Relaxed structures from a DFT study of a Si vacancy near the interface of SiO2 on Si(110)

They can include metastable forms and reference structures, such as a clean host or a free molecule. Learned potentials proposed many of the starting structures, and made any amorphous part.

A periodic cell (H6O73Si151, charge -2), relaxed in r2SCAN:
230
Lattice="10.8886 0 0 0 11.5491 0 -0.1241 0.8352 31.0585" pbc="T T T"
Si 1.528 4.096 0.53
Si 1.516 0.323 0.608
Si 7.935 2.164 0.633
Si 7.968 6.084 0.626
Si 2.866 6.05 0.685
Si 1.438 7.904 0.656
Si 2.733 9.871 0.705
Si 6.636 0.214 0.848
Si 2.918 2.206 0.776
Si 6.676 4.137 0.844
Si 6.699 8.041 0.85
Si 8.082 9.936 0.801
Si 9.506 2.203 2.432
Si 0.033 4.118 2.433
Si 9.519 6.042 2.442
Si 0.018 0.3 2.483
Si -0.003 7.959 2.538
Si 9.544 9.91 2.619
Si 4.067 6.047 2.703
Si 3.996 9.885 2.695
Si 5.349 0.252 2.772
Si 4.054 2.212 2.798
Si 5.402 4.126 2.778
Si 5.39 7.997 2.769
Si 8.185 2.198 4.448
Si 1.288 0.282 4.506
Si 1.282 4.13 4.486
Si 8.188 6.043 4.456
Si 1.291 7.966 4.528
Si 6.815 0.273 4.585
Si 2.632 2.207 4.624
Si 6.831 4.123 4.596
Si 2.651 6.047 4.567
Si 6.824 7.97 4.604
Si 2.634 9.897 4.58
Si 8.18 9.9 4.561
Si 9.491 2.197 6.417
Si 10.845 4.127 6.446
Si 9.488 6.05 6.432
Si 5.416 0.278 6.486
Si 10.848 0.275 6.457
Si 4.044 2.204 6.506
Si 5.423 4.123 6.489
Si 4.046 6.043 6.477
Si 5.418 7.97 6.502
Si 10.849 7.968 6.471
Si 4.046 9.898 6.475
Si 9.496 9.896 6.502
Si 8.127 2.199 8.348
Si 1.325 0.271 8.39
Si 6.76 0.276 8.413
Si 2.687 2.2 8.426
Si 1.32 4.124 8.394
Si 6.763 4.122 8.41
Si 2.693 6.045 8.41
Si 8.12 6.05 8.363
Si 1.332 7.971 8.393
Si 6.754 7.97 8.44
Si 2.694 9.897 8.41
Si 8.118 9.897 8.418
Si 9.481 2.2 10.273
Si 5.406 4.125 10.332
Si 10.842 4.128 10.331
Si 9.483 6.056 10.287
Si -0.035 7.975 10.319
Si 4.041 9.897 10.347
Si 9.479 9.891 10.341
Si 5.402 11.822 10.336
Si 10.841 11.822 10.315
Si 4.038 2.202 10.351
Si 4.038 6.044 10.351
Si 5.401 7.972 10.378
Si 8.134 2.191 12.199
Si 6.782 4.128 12.233
Si 8.135 6.06 12.218
Si 1.308 11.823 12.249
Si 6.771 11.82 12.244
Si 2.656 2.211 12.259
Si 1.285 4.128 12.298
Si 2.666 6.043 12.273
Si 1.316 7.978 12.256
Si 6.743 7.966 12.325
Si 2.667 9.906 12.264
Si 8.129 9.889 12.282
Si 4.055 2.225 14.145
Si 9.443 2.16 14.138
Si 9.49 6.065 14.136
Si 5.376 11.841 14.142
Si 5.423 4.131 14.152
Si 10.788 4.083 14.229
Si 3.99 6.012 14.227
Si -0.015 7.972 14.203
Si 4.02 9.922 14.201
Si 9.504 9.897 14.209
Si -0.022 11.837 14.194
Si 5.335 7.976 14.26
Si 6.908 4.042 15.962
Si 8.066 6.1 15.99
Si 6.785 11.915 15.997
Si 2.75 2.255 16.086
Si 2.559 5.919 16.147
Si 1.356 7.983 16.144
Si 8.058 9.965 16.082
Si 1.388 11.879 16.113
Si 8.327 2.14 16.166
Si 6.679 8.003 16.209
Si 2.699 9.911 16.162
Si 1.093 4.011 16.284
Si 9.702 6.132 17.635
Si 5.658 4.078 17.925
Si 10.683 8.228 17.867
Si 9.503 10.306 17.912
Si 4.205 2.206 17.986
Si 4.043 5.834 17.98
Si 5.476 11.785 17.95
Si 0.122 0.619 18.097
Si 5.224 7.875 18.155
Si 4.02 9.954 18.159
Si 0.04 3.118 18.289
O 9.375 3.362 18.768
O 6.799 4.086 19.149
O 8.804 5.888 19.067
H 3.35 2.253 19.214
O 3.082 5.543 19.294
O 8.644 10.221 19.337
O 6.444 11.722 19.302
O 0.94 11.556 19.428
O 0.948 3.882 19.47
Si 8.357 4.397 19.483
O 6.065 7.63 19.587
O 3.208 10.258 19.59
Si 1.793 5.094 20.144
Si 0.276 7.888 20.121
Si 7.475 10.886 20.205
Si 1.809 10.572 20.357
O 0.92 6.418 20.466
O 1.148 9.14 20.743
H 9.884 7.936 20.857
O 6.747 9.699 21.046
O 8.566 4.194 21.071
Si 6.151 8.197 21.08
O 8.091 11.929 21.291
O 2.345 4.541 21.57
O 4.685 8.269 21.794
O 1.93 11.336 21.796
O 7.016 7.221 22.072
O 3.013 2.073 22.34
O 4.865 3.956 22.288
Si 3.273 3.664 22.512
Si 8.797 4.626 22.58
O 6.546 2.003 22.74
Si 7.659 0.842 22.767
O 9.244 6.183 22.774
Si 2.036 0.931 22.924
O 9.96 3.721 23.236
Si 8.139 7.272 23.248
Si 6.064 3.446 23.262
O 7.36 4.409 23.333
O 0.637 1.614 23.395
Si 4.498 8.349 23.392
O 8.46 8.867 23.453
O 6.998 11.15 23.538
O 8.951 1.309 23.599
O 3.284 9.321 23.783
Si 10.176 2.288 23.949
H 0.437 9.574 23.932
O 4.135 6.874 23.986
O 2.935 3.993 24.077
O 5.871 8.894 24.075
Si 7.263 9.715 24.187
O 2.639 11.784 24.269
O 5.411 3.359 24.761
O 7.832 6.82 24.801
O 0.848 9.842 24.757
Si 2.415 10.257 24.773
Si 3.953 3.798 25.324
Si 3.61 6.694 25.511
O 10.138 2.528 25.564
O 2.007 6.934 25.602
O 7.644 9.969 25.741
O 10.276 7.118 25.904
Si 8.798 6.454 26.049
O 9.033 4.854 26.114
O 4.021 5.234 26.079
H 6.629 0.714 26.261
O 3.39 2.662 26.316
O 2.899 10.066 26.312
O 4.35 7.84 26.367
Si 9.471 3.426 26.732
Si 0.806 7.044 26.674
Si 6.789 10.901 26.77
O 5.359 10.222 26.991
Si 4.083 9.269 27.072
O 8.148 2.772 27.419
O 8.113 7.027 27.399
O 1.409 1.315 27.546
O 1.019 8.312 27.642
Si 2.695 2.279 27.711
O 0.897 5.776 27.659
O 10.498 3.594 27.978
O 7.512 10.928 28.216
O 9.903 12.045 28.34
O 2.206 3.639 28.45
O 9.701 9.445 28.49
O 3.745 1.468 28.644
Si 0.822 4.471 28.58
O 3.85 8.886 28.631
O 7.38 4.94 28.694
Si 0.584 12.13 28.726
Si 7.46 3.342 28.772
Si 7.41 6.541 28.764
Si 0.38 9.186 28.821
O 5.936 2.827 28.854
O 5.898 7.125 28.853
O 1.143 10.617 28.887
Si 8.959 10.833 28.877
Si 4.76 7.984 29.631
Si 4.813 2.051 29.707
O 8.309 2.91 30.095
O 0.589 4.857 30.134
O 8.29 6.979 30.067
O 0.721 1.339 30.152
O 0.502 8.511 30.283
O 3.768 6.989 30.437
O 8.864 10.909 30.484
O 5.534 0.886 30.561
O 5.528 8.993 30.629
H 3.545 10.706 30.616
O 4.014 3.04 30.706
H 5.603 5.027 30.762

A periodic cell (H6O73Si151, charge -4), relaxed in r2SCAN:
230
Lattice="10.8886 0 0 0 11.5491 0 -0.1241 0.8352 31.0585" pbc="T T T"
Si 1.547 0.37 0.634
Si 1.552 4.138 0.557
Si 8.005 6.13 0.644
Si 7.964 2.209 0.652
Si 2.893 6.087 0.701
Si 1.474 7.949 0.695
Si 2.766 9.918 0.73
Si 2.946 2.249 0.794
Si 8.108 9.982 0.827
Si 6.668 0.265 0.871
Si 6.712 4.189 0.868
Si 6.738 8.088 0.874
Si 0.061 4.154 2.447
Si 0.045 0.337 2.492
Si 9.529 2.24 2.457
Si 9.552 6.084 2.462
Si 0.023 8 2.559
Si 9.567 9.952 2.646
Si 4.095 6.081 2.72
Si 4.027 9.926 2.719
Si 5.381 0.292 2.788
Si 4.085 2.251 2.815
Si 5.434 4.161 2.796
Si 5.419 8.03 2.782
Si 1.307 0.297 4.512
Si 8.185 2.201 4.45
Si 1.298 4.14 4.497
Si 8.191 6.05 4.458
Si 1.305 7.979 4.547
Si 6.821 0.283 4.614
Si 2.644 2.217 4.625
Si 6.846 4.133 4.626
Si 2.656 6.055 4.569
Si 6.832 7.978 4.628
Si 2.641 9.904 4.586
Si 8.176 9.904 4.561
Si 10.836 0.245 6.446
Si 9.477 2.174 6.424
Si 10.831 4.095 6.436
Si 9.477 6.026 6.439
Si 5.39 0.228 6.496
Si 4.027 2.167 6.521
Si 5.404 4.079 6.491
Si 4.026 6.005 6.491
Si 5.395 7.92 6.502
Si 10.833 7.94 6.474
Si 4.026 9.859 6.496
Si 9.481 9.876 6.504
Si 8.091 2.13 8.341
Si 2.648 2.128 8.422
Si 1.287 4.058 8.388
Si 6.735 4.06 8.414
Si 2.649 5.973 8.406
Si 8.084 5.984 8.355
Si 1.297 7.908 8.408
Si 6.725 7.91 8.438
Si 2.654 9.827 8.41
Si 8.083 9.831 8.402
Si 1.294 11.758 8.387
Si 6.729 11.762 8.42
Si 9.429 2.109 10.278
Si 5.359 4.039 10.326
Si 10.789 4.035 10.306
Si 3.992 5.962 10.345
Si 9.434 5.967 10.287
Si 10.797 7.886 10.318
Si 9.432 9.812 10.328
Si 5.355 11.738 10.331
Si 10.797 11.735 10.297
Si 3.992 2.119 10.351
Si 5.355 7.887 10.36
Si 3.994 9.815 10.351
Si 8.084 2.096 12.211
Si 6.719 4.027 12.239
Si 8.078 5.953 12.215
Si 1.252 11.733 12.241
Si 6.71 11.729 12.25
Si 2.608 2.113 12.255
Si 1.236 4.031 12.261
Si 2.611 5.95 12.261
Si 1.26 7.884 12.257
Si 6.703 7.873 12.301
Si 2.614 9.807 12.267
Si 8.077 9.796 12.261
Si 9.446 5.966 14.134
Si 3.978 2.123 14.169
Si 9.372 2.068 14.168
Si 5.36 4.032 14.164
Si 10.747 3.982 14.185
Si 3.954 5.935 14.206
Si 5.303 7.88 14.231
Si 10.814 7.884 14.205
Si 3.963 9.812 14.208
Si 9.447 9.815 14.185
Si 5.313 11.736 14.152
Si 10.809 11.748 14.179
Si 6.84 3.931 15.982
Si 8.021 5.99 15.995
Si 6.727 11.822 16.002
Si 2.657 2.057 16.119
Si 2.569 5.848 16.145
Si 8.028 9.874 16.066
Si 8.267 2.041 16.221
Si 1.171 3.9 16.161
Si 1.298 7.875 16.158
Si 6.662 7.932 16.173
Si 2.623 9.823 16.16
Si 1.218 11.726 16.158
Si 9.449 6.223 17.828
Si 5.577 3.984 17.942
Si 9.466 10.196 17.886
Si 4.114 2.124 18.009
Si 4.064 5.836 17.994
Si 10.685 8.171 17.963
Si 5.414 11.717 17.954
Si 10.807 0.576 18.108
Si 10.745 4.279 18.11
Si 5.235 7.863 18.118
Si 3.95 9.893 18.146
O 9.409 3.529 18.777
O 6.71 3.917 19.186
O 8.465 5.94 19.178
H 3.276 2.171 19.251
O 8.563 10.122 19.311
O 6.374 11.664 19.315
O 0.944 4.368 19.362
O 3.204 5.775 19.414
O 0.907 11.544 19.388
Si 8.226 4.368 19.526
O 6.037 7.644 19.582
O 3.135 10.152 19.591
Si 1.896 5.336 20.229
Si 0.273 7.975 20.243
Si 7.442 10.844 20.189
Si 1.772 10.625 20.352
O 1.083 6.637 20.73
H 9.841 7.924 20.903
O 1.02 9.282 20.877
O 8.472 4.14 21.109
Si 6.128 8.185 21.079
O 6.721 9.686 21.087
O 8.067 11.91 21.255
O 2.385 4.545 21.559
O 4.663 8.243 21.799
O 1.993 11.438 21.756
O 6.992 7.205 22.078
O 4.911 4.003 22.316
O 3.078 2.123 22.398
Si 3.318 3.715 22.536
Si 8.789 4.614 22.593
Si 7.681 0.846 22.735
O 6.568 2.012 22.747
O 9.231 6.175 22.745
Si 2.081 0.974 22.931
O 9.989 3.736 23.216
Si 8.135 7.27 23.234
Si 6.087 3.447 23.295
O 0.684 1.655 23.416
O 7.389 4.397 23.413
Si 4.499 8.354 23.395
O 8.46 8.866 23.422
O 8.998 1.316 23.529
O 7.034 11.169 23.542
O 3.283 9.327 23.78
Si 10.198 2.304 23.937
H 0.476 9.587 23.903
O 4.148 6.886 24.011
O 2.963 4.069 24.09
O 5.874 8.917 24.057
Si 7.277 9.72 24.17
O 2.675 11.797 24.264
O 0.858 9.882 24.734
O 5.411 3.349 24.781
O 7.862 6.837 24.798
Si 2.431 10.276 24.772
Si 3.965 3.828 25.347
O 10.118 2.543 25.55
Si 3.635 6.719 25.542
O 2.033 6.954 25.637
O 7.665 9.955 25.725
O 10.303 7.155 25.907
O 9.072 4.887 26.113
O 4.06 5.261 26.107
Si 8.825 6.486 26.058
H 6.723 0.726 26.237
O 3.376 2.692 26.317
O 2.911 10.082 26.309
O 4.381 7.876 26.374
Si 9.486 3.452 26.737
Si 0.822 7.075 26.702
Si 6.834 10.912 26.755
O 5.375 10.282 26.938
Si 4.114 9.311 27.075
O 8.161 2.814 27.425
O 8.135 7.065 27.398
O 1.426 1.347 27.563
Si 2.708 2.313 27.733
O 0.89 5.805 27.679
O 1.042 8.344 27.662
O 10.527 3.61 27.968
O 7.542 10.919 28.202
O 9.922 12.068 28.341
O 2.224 3.683 28.452
O 9.731 9.471 28.507
O 3.775 1.515 28.65
Si 0.832 4.498 28.605
O 3.901 8.948 28.634
O 7.391 4.986 28.67
Si 0.601 12.163 28.75
Si 7.478 3.39 28.787
Si 7.433 6.585 28.776
O 5.925 7.181 28.85
O 5.956 2.867 28.852
Si 0.409 9.218 28.853
O 1.168 10.651 28.887
Si 8.982 10.857 28.894
Si 4.838 2.1 29.728
Si 4.794 8.037 29.652
O 8.338 2.974 30.098
O 8.321 7.016 30.067
O 0.737 1.372 30.167
O 0.598 4.879 30.151
O 0.535 8.552 30.309
O 3.787 7.046 30.433
O 8.879 10.955 30.489
O 5.559 0.937 30.574
O 5.567 9.041 30.641
H 3.574 10.761 30.636
O 4.035 3.103 30.702
H 5.641 5.079 30.78

A periodic cell (H6O73Si151, charge -3, net moment 1 μB), relaxed in r2SCAN:
230
Lattice="10.8886 0 0 0 11.5491 0 -0.1241 0.8352 31.0585" pbc="T T T"
Si 1.533 4.107 0.545
Si 1.523 0.336 0.622
Si 7.941 2.175 0.641
Si 7.977 6.095 0.638
Si 2.873 6.058 0.69
Si 1.449 7.916 0.678
Si 2.741 9.884 0.72
Si 2.925 2.217 0.786
Si 8.088 9.947 0.814
Si 6.644 0.228 0.856
Si 6.685 4.151 0.857
Si 6.711 8.053 0.864
Si 9.508 2.207 2.444
Si 0.04 4.122 2.44
Si 0.023 0.305 2.487
Si 9.527 6.048 2.454
Si 0.002 7.965 2.551
Si 9.546 9.917 2.633
Si 4.072 6.049 2.711
Si 4.003 9.892 2.709
Si 5.358 0.258 2.779
Si 4.062 2.217 2.807
Si 5.411 4.129 2.789
Si 5.397 8 2.778
Si 1.289 0.274 4.507
Si 8.177 2.184 4.45
Si 1.282 4.118 4.49
Si 8.181 6.03 4.46
Si 1.29 7.956 4.539
Si 6.812 0.262 4.599
Si 2.63 2.196 4.625
Si 6.832 4.112 4.614
Si 2.644 6.034 4.568
Si 6.822 7.958 4.616
Si 2.627 9.885 4.585
Si 8.17 9.886 4.561
Si 9.474 2.168 6.423
Si 10.832 4.092 6.439
Si 9.474 6.02 6.439
Si 5.397 0.236 6.493
Si 10.836 0.243 6.452
Si 4.028 2.168 6.515
Si 5.407 4.085 6.494
Si 4.027 6.007 6.484
Si 5.4 7.928 6.502
Si 10.834 7.937 6.477
Si 4.027 9.862 6.488
Si 9.481 9.87 6.503
Si 8.102 2.144 8.349
Si 6.737 0.226 8.419
Si 2.661 2.145 8.426
Si 1.297 4.071 8.387
Si 6.743 4.072 8.416
Si 2.662 5.99 8.41
Si 8.094 5.998 8.364
Si 1.307 7.921 8.406
Si 6.734 7.923 8.438
Si 2.667 9.844 8.414
Si 8.094 9.847 8.41
Si 1.303 11.771 8.388
Si 9.446 2.133 10.283
Si 5.376 4.063 10.335
Si 10.809 4.06 10.313
Si 4.008 5.984 10.349
Si 9.451 5.989 10.293
Si 10.815 7.91 10.325
Si 9.449 9.834 10.333
Si 5.373 11.761 10.339
Si 10.815 11.76 10.305
Si 4.008 2.141 10.355
Si 5.372 7.91 10.368
Si 4.01 9.837 10.354
Si 8.104 2.124 12.221
Si 6.74 4.053 12.246
Si 8.099 5.981 12.223
Si 1.271 11.761 12.248
Si 2.627 2.141 12.264
Si 1.256 4.059 12.266
Si 2.631 5.978 12.268
Si 1.281 7.912 12.262
Si 6.723 7.899 12.307
Si 2.634 9.837 12.273
Si 8.098 9.824 12.27
Si 6.731 11.756 12.257
Si 9.467 5.995 14.141
Si 9.397 2.097 14.174
Si 4 2.152 14.176
Si 10.768 4.012 14.191
Si 5.381 4.061 14.171
Si 3.975 5.964 14.212
Si -0.054 7.913 14.212
Si 5.323 7.91 14.236
Si 3.985 9.842 14.212
Si 9.469 9.843 14.193
Si 5.334 11.767 14.159
Si 10.83 11.776 14.186
Si 6.86 3.96 15.988
Si 8.038 6.018 15.999
Si 6.747 11.848 16.011
Si 2.678 2.086 16.126
Si 2.589 5.875 16.149
Si 8.044 9.898 16.07
Si 8.285 2.069 16.222
Si 1.192 3.928 16.165
Si 1.318 7.901 16.163
Si 6.678 7.958 16.179
Si 2.644 9.849 16.161
Si 1.242 11.752 16.16
Si 9.465 6.245 17.832
Si 5.596 4.009 17.948
Si 9.479 10.208 17.892
Si 4.134 2.149 18.017
Si 4.082 5.858 17.999
Si 10.703 8.19 17.967
Si 5.43 11.739 17.962
Si -0.07 0.589 18.102
Si 10.761 4.303 18.113
Si 5.248 7.885 18.124
Si 3.965 9.917 18.149
O 9.425 3.549 18.771
O 6.73 3.937 19.186
O 8.483 5.96 19.179
H 3.292 2.199 19.254
O 8.576 10.136 19.312
O 6.394 11.679 19.316
O 0.962 4.39 19.358
O 3.221 5.792 19.416
O 0.911 11.574 19.388
Si 8.246 4.386 19.53
O 6.048 7.657 19.583
O 3.136 10.178 19.581
Si 1.913 5.353 20.234
Si 0.286 7.99 20.248
Si 7.454 10.853 20.195
Si 1.776 10.649 20.35
O 1.102 6.656 20.73
H 9.851 7.932 20.903
O 1.024 9.304 20.869
O 8.494 4.153 21.109
Si 6.132 8.194 21.084
O 6.728 9.695 21.085
O 8.08 11.915 21.261
O 2.395 4.554 21.557
O 4.664 8.251 21.796
O 2 11.453 21.753
O 6.994 7.211 22.079
O 4.917 4.009 22.318
O 3.086 2.129 22.401
Si 3.325 3.721 22.537
Si 8.796 4.62 22.6
Si 7.685 0.849 22.74
O 6.572 2.015 22.745
O 9.233 6.183 22.754
Si 2.087 0.982 22.935
O 9.995 3.743 23.226
Si 8.132 7.273 23.241
Si 6.091 3.448 23.296
O 0.69 1.661 23.418
O 7.393 4.398 23.411
Si 4.492 8.355 23.393
O 8.455 8.868 23.435
O 9.002 1.32 23.533
O 7.036 11.173 23.547
O 3.27 9.32 23.777
Si 10.203 2.306 23.939
H 0.456 9.606 23.902
O 4.146 6.883 24.004
O 2.965 4.072 24.091
O 5.864 8.924 24.056
Si 7.268 9.723 24.176
O 2.675 11.794 24.265
O 0.847 9.887 24.733
O 5.412 3.345 24.782
O 7.848 6.832 24.801
Si 2.421 10.273 24.768
Si 3.965 3.824 25.345
Si 3.631 6.71 25.534
O 10.121 2.536 25.553
O 2.026 6.938 25.629
O 7.645 9.955 25.735
O 10.292 7.134 25.908
O 9.051 4.871 26.115
O 4.06 5.256 26.108
Si 8.812 6.471 26.056
H 6.69 0.722 26.252
O 3.369 2.687 26.314
O 2.896 10.073 26.308
O 4.372 7.868 26.369
Si 9.473 3.438 26.733
Si 0.816 7.054 26.692
Si 6.809 10.906 26.764
O 5.355 10.271 26.963
Si 4.094 9.298 27.074
O 8.149 2.792 27.42
O 8.123 7.043 27.402
O 1.412 1.327 27.553
Si 2.694 2.294 27.72
O 0.89 5.786 27.674
O 1.032 8.323 27.655
O 10.507 3.596 27.972
O 7.522 10.911 28.212
O 9.907 12.049 28.342
O 2.209 3.655 28.457
O 9.714 9.45 28.498
O 3.756 1.488 28.64
Si 0.82 4.479 28.595
O 3.873 8.918 28.632
O 7.378 4.958 28.681
Si 0.587 12.141 28.738
Si 7.463 3.361 28.779
Si 7.416 6.558 28.771
Si 0.392 9.196 28.839
O 5.941 2.84 28.853
O 5.906 7.15 28.851
O 1.152 10.629 28.887
Si 8.967 10.835 28.887
Si 4.77 8.006 29.64
Si 4.819 2.066 29.715
O 8.318 2.936 30.095
O 0.583 4.859 30.146
O 8.299 6.989 30.07
O 0.724 1.349 30.16
O 0.513 8.525 30.297
O 3.768 7.012 30.431
O 8.868 10.919 30.488
O 5.538 0.9 30.563
O 5.539 9.008 30.639
H 3.553 10.723 30.631
O 4.018 3.058 30.705
H 5.611 5.042 30.773

A periodic cell (H6O73Si151, charge -2), relaxed in r2SCAN:
230
Lattice="10.8886 0 0 0 11.5491 0 -0.1241 0.8352 31.0585" pbc="T T T"
Si 1.515 4.092 0.532
Si 1.506 0.315 0.619
Si 7.937 2.146 0.621
Si 2.86 6.039 0.688
Si 7.96 6.074 0.657
Si 1.434 7.896 0.663
Si 2.728 9.864 0.71
Si 6.621 0.204 0.819
Si 2.909 2.2 0.77
Si 6.679 4.119 0.85
Si 8.069 9.922 0.807
Si 6.688 8.028 0.869
Si 9.505 2.179 2.427
Si 0.031 4.095 2.435
Si 0.017 0.28 2.488
Si 9.523 6.021 2.457
Si -0.003 7.942 2.545
Si 9.542 9.892 2.619
Si 4.071 6.023 2.701
Si 3.998 9.869 2.698
Si 5.353 0.234 2.758
Si 4.058 2.191 2.787
Si 5.407 4.103 2.782
Si 5.386 7.978 2.785
Si 1.296 0.256 4.508
Si 8.197 2.17 4.454
Si 1.289 4.098 4.481
Si 8.2 6.015 4.469
Si 1.302 7.939 4.53
Si 6.826 0.246 4.575
Si 2.643 2.178 4.619
Si 6.844 4.093 4.597
Si 2.658 6.016 4.563
Si 6.836 7.943 4.607
Si 2.641 9.872 4.585
Si 8.19 9.872 4.562
Si 9.504 2.157 6.425
Si 10.86 4.086 6.442
Si 9.508 6.014 6.442
Si -0.021 0.241 6.462
Si 5.435 0.241 6.481
Si 4.065 2.168 6.493
Si 5.444 4.087 6.491
Si 4.066 6.006 6.467
Si -0.022 7.934 6.478
Si 5.435 7.932 6.502
Si 4.064 9.861 6.476
Si 9.515 9.864 6.498
Si 1.353 0.229 8.381
Si 6.785 0.23 8.406
Si 8.155 2.149 8.363
Si 2.715 2.155 8.411
Si 1.347 4.078 8.379
Si 6.793 4.076 8.411
Si 2.717 6 8.399
Si 8.146 6.005 8.379
Si 1.361 7.928 8.396
Si 6.783 7.928 8.435
Si 2.723 9.855 8.416
Si 8.146 9.855 8.412
Si 4.072 2.147 10.334
Si 9.514 2.143 10.296
Si -0.012 4.069 10.313
Si 5.438 4.072 10.332
Si 4.072 5.995 10.33
Si 9.522 6 10.298
Si -0.001 7.92 10.324
Si 9.524 9.84 10.321
Si -0.006 11.769 10.307
Si 5.44 11.77 10.337
Si 5.437 7.921 10.373
Si 4.075 9.847 10.355
Si 2.699 2.142 12.242
Si 8.186 2.136 12.246
Si 6.823 4.064 12.23
Si 2.701 5.991 12.245
Si 8.178 5.993 12.229
Si 6.83 11.753 12.237
Si 1.335 4.065 12.258
Si 1.352 7.924 12.263
Si 6.808 7.914 12.3
Si 2.711 9.847 12.282
Si 8.189 9.828 12.259
Si 1.337 11.763 12.254
Si 4.146 2.126 14.091
Si 5.477 4.067 14.15
Si 5.457 11.746 14.14
Si 9.477 2.113 14.21
Si -0.027 4.023 14.196
Si 4.084 5.982 14.151
Si 9.547 5.999 14.154
Si 0.013 7.922 14.212
Si 5.426 7.915 14.234
Si 4.072 9.842 14.221
Si 9.526 9.844 14.208
Si -0.001 11.778 14.188
Si 2.856 2.051 16.016
Si 1.482 3.932 16.025
Si 6.932 3.957 15.986
Si 8.126 5.995 16.021
Si 6.827 11.85 16.026
Si 2.726 5.938 16.07
Si 8.076 9.87 16.075
Si 1.328 11.786 16.131
Si 1.376 7.913 16.162
Si 6.721 7.921 16.219
Si 2.705 9.861 16.158
Si 8.378 2.077 16.283
O 0.754 3.65 17.487
Si 5.649 4.002 17.928
Si 9.502 6.236 17.9
Si 9.498 10.142 17.891
Si 10.809 0.519 18.015
Si 4.2 2.143 17.974
Si 4.094 5.83 17.99
Si 10.752 8.165 17.983
Si 5.484 11.733 17.959
Si 5.245 7.869 18.176
Si 3.99 9.931 18.16
Si 0 4.489 18.649
O 6.81 3.883 19.129
H 3.282 2.206 19.156
O 8.441 5.992 19.192
O 9.603 3.647 19.279
O 3.042 5.633 19.252
O 8.637 10.153 19.335
O 6.452 11.688 19.303
O 0.873 11.638 19.363
O 3.113 10.252 19.549
O 6.042 7.658 19.633
Si 8.222 4.448 19.667
Si 1.736 5.301 20.152
Si 7.5 10.871 20.206
Si 0.314 8.011 20.271
Si 1.752 10.71 20.326
O 1.158 6.696 20.769
O 1.017 9.359 20.847
H 9.875 7.935 20.917
Si 6.123 8.236 21.12
O 6.757 9.718 21.084
O 8.161 4.353 21.263
O 8.096 11.945 21.275
O 2.301 4.447 21.433
O 1.963 11.515 21.725
O 4.645 8.339 21.803
O 6.955 7.262 22.145
O 4.867 4.06 22.302
O 3.099 2.132 22.438
Si 3.269 3.739 22.488
Si 7.659 0.9 22.739
O 6.582 2.099 22.702
Si 8.662 4.695 22.731
Si 2.049 1.014 22.935
O 9.174 6.236 22.883
O 9.891 3.761 23.189
Si 6.021 3.483 23.308
Si 8.077 7.353 23.319
O 0.654 1.732 23.374
Si 4.449 8.415 23.401
O 8.401 8.95 23.475
O 6.954 11.245 23.531
O 8.972 1.324 23.568
O 7.299 4.443 23.6
O 3.201 9.347 23.781
Si 10.162 2.344 23.923
O 2.875 4.143 24.025
O 4.127 6.93 23.99
H 0.35 9.636 23.988
O 5.804 9.003 24.086
Si 7.204 9.813 24.194
O 2.579 11.805 24.273
O 5.275 3.288 24.748
O 0.788 9.879 24.807
Si 2.357 10.285 24.792
O 7.781 6.932 24.878
Si 3.85 3.839 25.292
O 10.116 2.597 25.535
Si 3.595 6.729 25.51
O 1.991 6.965 25.599
O 7.595 10.064 25.743
O 10.263 7.17 25.92
O 9.016 4.917 26.112
O 4.002 5.262 26.063
Si 8.782 6.519 26.086
O 3.22 2.719 26.259
O 2.87 10.089 26.321
H 6.578 0.782 26.353
O 4.331 7.869 26.377
Si 9.449 3.48 26.717
Si 0.798 7.075 26.68
Si 6.746 10.953 26.811
O 5.32 10.263 27.014
Si 4.054 9.295 27.088
O 8.132 2.811 27.396
O 8.126 7.071 27.452
O 1.364 1.327 27.563
Si 2.64 2.307 27.698
O 0.887 5.8 27.657
O 1.029 8.333 27.655
O 10.473 3.631 27.967
O 7.487 10.918 28.247
O 9.871 12.047 28.36
O 2.174 3.654 28.472
O 9.695 9.444 28.486
O 3.745 1.51 28.579
Si 0.797 4.499 28.585
O 3.836 8.898 28.646
O 7.385 4.96 28.705
Si 0.551 12.139 28.747
O 5.928 2.853 28.842
Si 7.454 3.361 28.765
Si 7.405 6.559 28.796
Si 0.372 9.194 28.834
O 5.889 7.133 28.865
O 1.124 10.63 28.907
Si 8.942 10.822 28.89
Si 4.745 7.987 29.641
Si 4.798 2.064 29.675
O 8.303 2.904 30.078
O 0.562 4.879 30.139
O 8.282 6.989 30.1
O 0.697 1.346 30.171
O 0.493 8.511 30.291
O 3.752 6.981 30.432
O 5.519 0.894 30.526
O 8.864 10.875 30.497
H 3.538 10.701 30.62
O 3.99 3.033 30.684
O 5.511 8.983 30.652
H 5.602 5.018 30.77
